Relaxed surfaces of Sr4Ru4O11 (Pm)

Miller indices refer to the conventional cell with roughly a = 5.6 Å, b = 7.9 Å, c = 5.6 Å, beta = 90.0°. A slab's termination, or an adsorbate's site, needn't be the most stable one. Unless it was free, the lattice is the bulk crystal's, which may come from another functional.

A (010) slab with CO added as an adsorbate (CO12Ru4Sr4, net moment 5.4 μB), relaxed in RPBE with the first 10 atoms held:
21
Lattice="5.635 0 0 0.0105 5.6467 0 0 0 21.6265" pbc="T T F"
O 2.653 0.189 6.476
O 0.248 2.974 6.458
Sr 2.834 2.799 6.697
Sr 0.121 5.644 6.703
O 4.477 1.384 8.314
O 4.106 4.184 8.288
Ru 2.876 0.149 8.492
Ru 0.081 2.978 8.476
O 1.627 1.747 8.797
O 1.286 4.536 8.774
O 3.199 0.098 10.443
Sr 0.106 0.242 10.679
Sr 2.923 3.089 10.662
O 1.484 1.685 12.216
O 1.496 4.426 12.293
O 4.373 1.691 12.403
Ru 0.09 3.069 12.43
O 4.389 4.438 12.525
Ru 2.929 0.236 12.554
C 2.786 0.31 14.407
O 2.687 0.359 15.56

A (010) slab with CO added as an adsorbate (CO12Ru4Sr4, net moment 3.7 μB), relaxed in RPBE with the first 9 atoms held:
21
Lattice="5.635 0 0 0.0105 5.6467 0 0 0 21.6265" pbc="T T F"
O 4.334 4.499 6.592
O 4.309 1.73 6.732
Ru 2.899 0.284 6.771
Ru 0.044 3.129 6.776
O 1.47 4.51 6.824
O 1.463 1.721 6.892
O 3.255 0.084 8.644
Sr 0.111 0.313 8.644
Sr 2.906 3.127 8.644
O 1.388 1.623 10.442
O 4.222 1.949 10.575
O 1.727 4.413 10.609
Ru 2.957 0.364 10.704
O 4.584 4.75 10.771
Ru 0.172 3.156 11.008
Sr 0.231 0.358 12.496
Sr 3.017 3.174 12.49
O 2.851 0.503 12.596
C 0.205 3.15 13.056
O 5.044 2.365 13.711
O 0.984 3.959 13.701
